Relaxed structures from a DFT study of Sn on Si's site at the 30° Shockley partial in Si (Fd-3m)

They can include metastable forms and reference structures, such as a clean host or a free molecule. Learned potentials proposed many of the starting structures, and made any amorphous part.

The defect in the dipole's cell (Si575Sn), relaxed in r2SCAN:
576
Lattice="20.5541 -18.8822 0.9265 19.5229 18.8822 -0.7957 0 0 15.3992" pbc="T T T"
Si 12.006 9.03 -0.319
Si 27.559 9.824 -0.265
Si 16.499 5.893 -0.151
Si 25.381 6.669 -0.176
Si 25.357 9.018 -0.185
Si 14.242 9.812 -0.203
Si 14.261 12.179 -0.181
Si 16.548 3.539 -0.085
Si 23.226 3.53 -0.073
Si 23.171 5.882 -0.126
Si 18.726 6.669 -0.123
Si 18.708 9.025 -0.138
Si 20.931 9.806 -0.134
Si 20.939 12.162 -0.105
Si 23.159 12.946 -0.131
Si 16.503 12.954 -0.116
Si 23.194 15.302 -0.065
Si 21.018 2.742 -0.047
Si 16.56 15.312 -0.042
Si 18.802 16.105 -0.017
Si 12.378 -0.41 0.14
Si 18.913 -0.395 0.081
Si 14.55 0.391 0.067
Si 21.118 0.388 0.061
Si 12.42 -2.778 0.266
Si 25.758 -2.746 0.252
Si 28.092 -6.659 0.403
Si 10.286 -6.035 0.435
Si 10.283 -3.727 0.436
Si 30.33 -3.442 0.444
Si 30.326 -5.834 0.503
Si 8.046 -6.728 0.555
Si 5.879 -2.778 0.671
Si 32.6 -2.715 0.829
Si 5.955 -0.399 0.849
Si 3.79 0.398 0.938
Si 39.552 -0.41 1.067
Si 37.361 0.396 1.12
Si 4.071 2.749 1.157
Si 6.336 3.526 1.242
Si 32.821 -0.375 1.282
Si 6.383 5.891 1.317
Si 33.115 3.608 1.433
Si 33.132 5.946 1.479
Si 8.632 6.647 1.516
Si 28.698 6.716 1.608
Si 28.68 9.054 1.628
Si 10.888 9.842 1.575
Si 9.186 -0.626 1.717
Si 10.951 2.693 1.681
Si 30.906 2.874 1.651
Si 13.138 5.88 1.681
Si 26.503 5.895 1.736
Si 15.361 9.032 1.738
Si 13.174 3.517 1.762
Si 26.547 3.542 1.787
Si 19.842 5.883 1.81
Si 15.368 6.671 1.759
Si 22.059 6.664 1.8
Si 22.037 9.017 1.788
Si 17.592 9.811 1.784
Si 24.252 9.798 1.751
Si 24.254 12.146 1.776
Si 17.608 12.17 1.813
Si 19.838 12.953 1.829
Si 28.83 -0.377 1.943
Si 24.478 0.391 1.938
Si 24.349 2.745 1.851
Si 17.677 2.751 1.86
Si 19.896 3.529 1.867
Si 19.887 15.309 1.901
Si 22.113 16.104 1.884
Si 15.595 -0.398 2.041
Si 22.273 -0.399 1.976
Si 11.246 0.367 2.037
Si 17.798 0.4 1.999
Si 17.965 -16.117 2.096
Si 20.191 -15.322 2.078
Si 20.241 -12.965 2.149
Si 20.177 -3.532 2.112
Si 15.723 -2.753 2.127
Si 22.395 -2.751 2.117
Si 15.82 -12.158 2.204
Si 22.472 -12.183 2.166
Si 15.818 -9.809 2.229
Si 22.49 -9.821 2.178
Si 18.036 -9.027 2.193
Si 24.725 -9.04 2.242
Si 18.015 -6.673 2.18
Si 24.711 -6.678 2.221
Si 13.568 -5.905 2.241
Si 20.233 -5.888 2.17
Si 13.525 -3.552 2.191
Si 26.903 -3.526 2.218
Si 11.376 -9.066 2.343
Si 26.943 -5.889 2.3
Si 9.169 -2.885 2.328
Si 29.127 -2.703 2.299
Si 30.891 0.615 2.262
Si 29.218 -9.852 2.395
Si 11.373 -6.728 2.37
Si 31.454 -6.657 2.462
Si 6.942 -5.958 2.5
Si 6.961 -3.62 2.547
Si 33.702 -5.903 2.661
Si 33.746 -3.539 2.736
Si 7.257 0.363 2.697
Si 36.014 -2.774 2.817
Si 2.717 -0.409 2.86
Si 0.526 0.395 2.912
Si 36.29 -0.419 3.038
Si 34.125 0.382 3.131
Si 7.479 2.704 3.151
Si 34.198 2.763 3.308
Si 32.023 6.715 3.423
Si 9.749 3.433 3.537
Si 29.791 3.716 3.542
Si 9.756 5.824 3.477
Si 29.784 6.024 3.543
Si 11.997 9.031 3.532
Si 11.99 6.65 3.578
Si 27.579 9.809 3.584
Si 14.318 2.737 3.728
Si 27.653 2.769 3.713
Si 16.495 5.886 3.7
Si 23.182 5.883 3.722
Si 18.721 6.667 3.727
Si 25.393 6.674 3.671
Si 18.707 9.024 3.711
Si 25.366 9.023 3.664
Si 14.234 9.816 3.65
Si 20.931 9.807 3.716
Si 14.254 12.185 3.675
Si 20.945 12.164 3.743
Si 23.168 12.95 3.717
Si 16.496 12.955 3.741
Si 27.697 0.402 3.839
Si 21.027 2.745 3.8
Si 16.543 3.529 3.767
Si 23.235 3.53 3.774
Si 16.548 15.314 3.818
Si 23.215 15.307 3.78
Si 18.788 16.105 3.84
Si 18.952 -0.38 3.913
Si 25.525 -0.397 3.912
Si 14.438 0.387 3.948
Si 21.16 0.393 3.897
Si 21.277 -16.12 3.995
Si 16.882 -15.316 4.045
Si 23.526 -15.343 4.012
Si 19.048 -2.729 4.015
Si 12.226 -0.429 4.047
Si 16.914 -12.96 4.111
Si 23.588 -12.992 4.079
Si 19.135 -12.176 4.082
Si 19.144 -9.819 4.115
Si 21.371 -9.035 4.081
Si 21.353 -6.674 4.104
Si 16.901 -5.891 4.105
Si 23.578 -5.894 4.129
Si 16.847 -3.537 4.051
Si 23.525 -3.538 4.065
Si 12.415 -2.775 4.123
Si 25.746 -2.744 4.105
Si 25.824 -12.191 4.158
Si 12.492 -9.836 4.238
Si 25.877 -9.821 4.166
Si 14.69 -9.029 4.152
Si 14.689 -6.679 4.154
Si 28.108 -9.039 4.289
Si 28.096 -6.659 4.25
Si 10.243 -5.916 4.292
Si 30.333 -5.839 4.348
Si 10.224 -3.555 4.3
Si 30.346 -3.451 4.286
Si 8.045 -6.727 4.407
Si 5.918 -2.794 4.513
Si 6.133 -0.432 4.636
Si 32.629 -2.735 4.657
Si 3.925 0.388 4.746
Si 30.935 0.611 4.716
Si 32.984 -0.406 5.027
Si 39.492 -0.409 4.958
Si 37.299 0.393 5.022
Si 4.085 2.751 5.003
Si 6.348 3.517 5.077
Si 6.389 5.886 5.159
Si 33.131 3.61 5.254
Si 33.135 5.948 5.323
Si 30.931 2.864 5.372
Si 8.634 6.646 5.363
Si 10.879 9.843 5.43
Si 10.923 2.68 5.545
Si 13.128 5.87 5.534
Si 28.696 6.721 5.507
Si 28.684 9.058 5.505
Si 13.158 3.502 5.616
Si 26.543 3.548 5.638
Si 26.499 5.9 5.594
Si 15.361 6.662 5.609
Si 22.062 6.664 5.646
Si 15.357 9.025 5.585
Si 22.037 9.016 5.636
Si 17.591 9.806 5.633
Si 24.252 9.796 5.599
Si 24.25 12.144 5.629
Si 28.988 -0.357 5.692
Si 17.684 2.749 5.709
Si 24.345 2.748 5.709
Si 19.9 3.529 5.714
Si 19.845 5.883 5.657
Si 17.612 12.165 5.659
Si 19.841 12.951 5.676
Si 19.895 15.308 5.744
Si 22.123 16.105 5.724
Si 15.631 -0.398 5.846
Si 17.826 0.398 5.823
Si 24.445 0.396 5.832
Si 20.182 -15.321 5.935
Si 22.571 -9.874 5.909
Si 20.165 -3.504 5.949
Si 22.248 -0.395 5.854
Si 17.952 -16.12 5.955
Si 20.234 -12.962 6.001
Si 15.821 -12.157 6.048
Si 22.481 -12.212 5.997
Si 17.995 -9.027 6.023
Si 18.011 -6.67 6.036
Si 20.217 -5.848 6
Si 13.533 -3.556 6.04
Si 15.729 -2.752 5.969
Si 22.392 -2.746 5.969
Si 11.089 0.348 5.987
Si 15.79 -9.807 6.063
Si 24.76 -9.036 6.071
Si 24.714 -6.669 6.068
Si 13.574 -5.908 6.084
Si 26.95 -5.878 6.146
Si 26.92 -3.508 6.064
Si 29.156 -2.689 6.134
Si 11.383 -9.068 6.173
Si 11.377 -6.732 6.171
Si 29.207 -9.853 6.25
Si 31.447 -6.656 6.317
Si 9.143 -2.875 6.306
Si 6.936 -5.961 6.354
Si 6.943 -3.624 6.425
Si 33.692 -5.897 6.52
Si 33.731 -3.529 6.603
Si 35.994 -2.766 6.677
Si 2.778 -0.408 6.657
Si 0.586 0.398 6.722
Si 7.091 0.392 6.651
Si 36.151 -0.402 6.935
Si 9.142 -0.622 6.961
Si 33.94 0.412 7.043
Si 7.449 2.722 7.022
Si 34.147 2.771 7.166
Si 9.748 5.83 7.331
Si 32.029 6.717 7.272
Si 9.733 3.442 7.393
Si 29.853 3.547 7.379
Si 29.831 5.907 7.386
Si 11.986 6.65 7.428
Si 11.996 9.03 7.381
Si 27.565 9.824 7.434
Si 16.5 5.891 7.548
Si 25.382 6.67 7.523
Si 25.361 9.019 7.515
Si 14.235 9.811 7.497
Si 14.26 12.178 7.519
Si 27.857 0.428 7.632
Si 14.331 2.737 7.574
Si 27.663 2.772 7.556
Si 16.55 3.535 7.614
Si 23.227 3.531 7.627
Si 23.172 5.883 7.574
Si 18.726 6.668 7.576
Si 18.708 9.025 7.561
Si 20.931 9.806 7.565
Si 20.94 12.162 7.595
Si 23.159 12.948 7.568
Si 16.502 12.953 7.584
Si 23.194 15.303 7.634
Si 25.645 -0.38 7.73
Si 21.019 2.743 7.652
Si 16.559 15.312 7.658
Si 18.802 16.105 7.683
Si 21.29 -16.116 7.84
Si 12.379 -0.411 7.839
Si 18.912 -0.391 7.781
Si 14.551 0.39 7.767
Si 21.119 0.389 7.76
Si 16.847 -15.338 7.9
Si 23.531 -15.326 7.863
Si 23.587 -12.965 7.94
Si 19.101 -12.212 7.937
Si 21.353 -6.496 7.95
Si 16.839 -3.533 7.904
Si 23.552 -3.504 7.913
Si 19.045 -2.742 7.879
Si 16.886 -12.988 7.963
Si 25.829 -12.197 8.005
Si 18.978 -9.876 7.965
Si 25.849 -9.828 8.029
Si 14.699 -9.033 8.015
Sn 21.369 -9.031 7.971
Si 14.679 -6.683 8.008
Si 16.888 -5.888 7.957
Si 23.606 -5.852 7.98
Si 12.422 -2.779 7.965
Si 25.773 -2.725 7.952
Si 12.488 -9.819 8.094
Si 28.086 -9.041 8.147
Si 28.088 -6.659 8.102
Si 10.287 -6.036 8.135
Si 10.284 -3.728 8.135
Si 30.329 -3.444 8.143
Si 30.324 -5.835 8.203
Si 8.048 -6.728 8.255
Si 5.878 -2.776 8.371
Si 32.599 -2.718 8.53
Si 5.953 -0.395 8.549
Si 3.788 0.405 8.641
Si 39.552 -0.409 8.767
Si 37.361 0.395 8.82
Si 4.066 2.759 8.864
Si 6.334 3.527 8.944
Si 32.819 -0.379 8.984
Si 6.381 5.892 9.02
Si 33.112 3.606 9.134
Si 33.128 5.944 9.181
Si 8.629 6.648 9.218
Si 28.7 6.717 9.308
Si 28.684 9.055 9.331
Si 10.879 9.842 9.277
Si 9.186 -0.626 9.416
Si 10.95 2.693 9.38
Si 30.904 2.873 9.352
Si 13.137 5.88 9.379
Si 26.505 5.897 9.437
Si 15.359 9.032 9.435
Si 24.253 9.798 9.449
Si 13.174 3.517 9.461
Si 26.549 3.545 9.487
Si 19.843 5.882 9.51
Si 15.368 6.67 9.457
Si 22.06 6.664 9.5
Si 22.038 9.016 9.487
Si 17.591 9.81 9.483
Si 24.254 12.146 9.474
Si 17.608 12.169 9.512
Si 19.837 12.953 9.529
Si 28.831 -0.376 9.643
Si 24.481 0.395 9.638
Si 17.679 2.748 9.562
Si 24.351 2.748 9.552
Si 19.897 3.528 9.567
Si 19.887 15.309 9.601
Si 22.113 16.104 9.583
Si 15.596 -0.398 9.741
Si 22.274 -0.394 9.677
Si 11.246 0.367 9.736
Si 17.8 0.397 9.704
Si 17.963 -16.118 9.796
Si 20.19 -15.321 9.78
Si 20.168 -3.504 9.828
Si 15.724 -2.752 9.828
Si 22.397 -2.746 9.819
Si 20.239 -12.962 9.854
Si 15.815 -12.16 9.906
Si 22.485 -12.214 9.892
Si 15.788 -9.809 9.946
Si 17.994 -9.028 9.913
Si 18.012 -6.671 9.876
Si 24.71 -6.675 9.925
Si 13.568 -5.905 9.943
Si 20.219 -5.848 9.889
Si 13.526 -3.552 9.892
Si 26.906 -3.523 9.919
Si 22.573 -9.877 10.037
Si 11.383 -9.065 10.049
Si 24.763 -9.041 9.969
Si 26.942 -5.888 10.001
Si 9.17 -2.886 10.027
Si 29.129 -2.702 10
Si 30.891 0.614 9.964
Si 29.206 -9.851 10.102
Si 11.373 -6.728 10.071
Si 31.452 -6.658 10.162
Si 6.942 -5.959 10.199
Si 6.962 -3.621 10.245
Si 33.701 -5.904 10.361
Si 33.745 -3.54 10.437
Si 7.257 0.363 10.397
Si 36.013 -2.774 10.517
Si 2.717 -0.409 10.56
Si 0.526 0.395 10.612
Si 36.29 -0.419 10.739
Si 34.125 0.382 10.83
Si 7.479 2.703 10.852
Si 34.198 2.763 11.008
Si 32.023 6.715 11.125
Si 9.749 3.432 11.236
Si 29.791 3.716 11.244
Si 9.756 5.824 11.177
Si 29.784 6.024 11.245
Si 11.997 9.031 11.231
Si 11.99 6.65 11.277
Si 14.234 9.815 11.349
Si 27.579 9.809 11.284
Si 14.318 2.737 11.427
Si 27.653 2.769 11.414
Si 16.495 5.886 11.399
Si 23.182 5.883 11.422
Si 18.721 6.666 11.426
Si 25.393 6.674 11.371
Si 18.707 9.024 11.409
Si 25.366 9.023 11.364
Si 20.931 9.807 11.414
Si 14.254 12.184 11.374
Si 20.945 12.164 11.442
Si 23.168 12.948 11.415
Si 16.496 12.955 11.44
Si 27.697 0.402 11.539
Si 21.027 2.745 11.501
Si 16.543 3.529 11.466
Si 23.235 3.53 11.475
Si 16.548 15.314 11.517
Si 23.216 15.305 11.479
Si 18.788 16.105 11.54
Si 18.951 -0.38 11.625
Si 25.524 -0.397 11.612
Si 14.438 0.387 11.648
Si 21.16 0.394 11.599
Si 21.277 -16.12 11.698
Si 16.882 -15.316 11.745
Si 23.526 -15.344 11.733
Si 19.048 -2.728 11.738
Si 12.226 -0.429 11.746
Si 16.914 -12.96 11.811
Si 23.588 -12.993 11.812
Si 19.135 -12.176 11.787
Si 19.144 -9.819 11.813
Si 21.353 -6.674 11.802
Si 16.901 -5.891 11.805
Si 23.578 -5.895 11.834
Si 16.847 -3.536 11.753
Si 23.525 -3.538 11.765
Si 12.415 -2.775 11.823
Si 25.746 -2.744 11.806
Si 25.824 -12.192 11.864
Si 25.877 -9.821 11.9
Si 14.69 -9.028 11.876
Si 21.371 -9.034 11.856
Si 14.69 -6.679 11.857
Si 12.492 -9.835 11.951
Si 28.108 -9.04 12.011
Si 28.097 -6.659 11.953
Si 10.243 -5.916 11.992
Si 30.334 -5.838 12.049
Si 10.225 -3.555 11.999
Si 30.347 -3.45 11.988
Si 8.045 -6.727 12.106
Si 5.92 -2.797 12.212
Si 6.136 -0.437 12.336
Si 32.63 -2.733 12.359
Si 3.928 0.379 12.448
Si 30.936 0.612 12.419
Si 32.987 -0.403 12.728
Si 39.492 -0.409 12.658
Si 37.3 0.395 12.722
Si 4.091 2.739 12.71
Si 6.35 3.515 12.779
Si 6.391 5.884 12.862
Si 33.133 3.612 12.954
Si 33.138 5.949 13.025
Si 30.932 2.864 13.073
Si 8.637 6.644 13.065
Si 10.887 9.844 13.133
Si 10.924 2.68 13.244
Si 13.129 5.87 13.232
Si 28.694 6.721 13.208
Si 28.68 9.057 13.207
Si 13.159 3.502 13.315
Si 26.541 3.546 13.339
Si 26.498 5.898 13.294
Si 15.362 6.663 13.307
Si 22.061 6.664 13.346
Si 15.359 9.026 13.282
Si 22.036 9.016 13.335
Si 17.592 9.805 13.331
Si 24.25 9.796 13.298
Si 24.249 12.144 13.329
Si 28.987 -0.358 13.392
Si 24.344 2.745 13.41
Si 17.682 2.753 13.41
Si 19.899 3.53 13.414
Si 19.845 5.884 13.357
Si 17.612 12.164 13.358
Si 19.841 12.95 13.375
Si 19.894 15.307 13.443
Si 22.123 16.101 13.423
Si 15.631 -0.398 13.546
Si 17.824 0.403 13.528
Si 24.443 0.392 13.533
Si 20.183 -15.321 13.636
Si 22.247 -0.4 13.555
Si 17.954 -16.117 13.655
Si 20.237 -12.963 13.705
Si 15.824 -12.155 13.75
Si 22.468 -12.178 13.722
Si 18.037 -9.026 13.742
Si 18.014 -6.673 13.732
Si 20.23 -5.889 13.72
Si 13.532 -3.555 13.741
Si 20.174 -3.533 13.665
Si 15.729 -2.753 13.67
Si 22.39 -2.752 13.671
Si 11.089 0.348 13.686
Si 15.819 -9.807 13.779
Si 22.49 -9.816 13.767
Si 24.726 -9.034 13.797
Si 24.718 -6.67 13.772
Si 13.574 -5.907 13.786
Si 26.952 -5.878 13.847
Si 26.919 -3.51 13.764
Si 29.155 -2.689 13.834
Si 11.377 -9.068 13.878
Si 11.377 -6.732 13.872
Si 29.219 -9.854 13.958
Si 31.449 -6.655 14.017
Si 9.143 -2.876 14.005
Si 6.936 -5.962 14.054
Si 6.944 -3.626 14.124
Si 33.694 -5.896 14.22
Si 33.732 -3.528 14.303
Si 35.995 -2.765 14.377
Si 2.778 -0.414 14.356
Si 0.587 0.395 14.421
Si 7.092 0.39 14.351
Si 36.153 -0.401 14.634
Si 9.143 -0.624 14.661
Si 33.946 0.42 14.743
Si 7.453 2.719 14.722
Si 34.159 2.782 14.865
Si 9.752 5.828 15.031
Si 32.028 6.716 14.972
Si 9.736 3.44 15.093
Si 29.85 3.544 15.079
Si 29.829 5.905 15.086
Si 11.989 6.65 15.128
Si 27.849 0.419 15.332
Si 14.331 2.738 15.274
Si 27.66 2.765 15.256
Si 25.636 -0.396 15.43
Si 21.291 -16.119 15.539
Si 16.862 -15.318 15.599
Si 23.533 -15.33 15.562
Si 23.585 -12.97 15.639
Si 19.131 -12.175 15.636
Si 16.84 -3.537 15.604
Si 23.532 -3.535 15.612
Si 19.047 -2.749 15.578
Si 16.908 -12.96 15.663
Si 25.827 -12.195 15.705
Si 19.144 -9.817 15.664
Si 25.852 -9.825 15.73
Si 14.704 -9.034 15.714
Si 21.37 -9.032 15.669
Si 14.681 -6.683 15.708
Si 21.355 -6.674 15.652
Si 16.893 -5.892 15.656
Si 23.582 -5.893 15.68
Si 12.49 -9.82 15.794
Si 28.091 -9.041 15.848
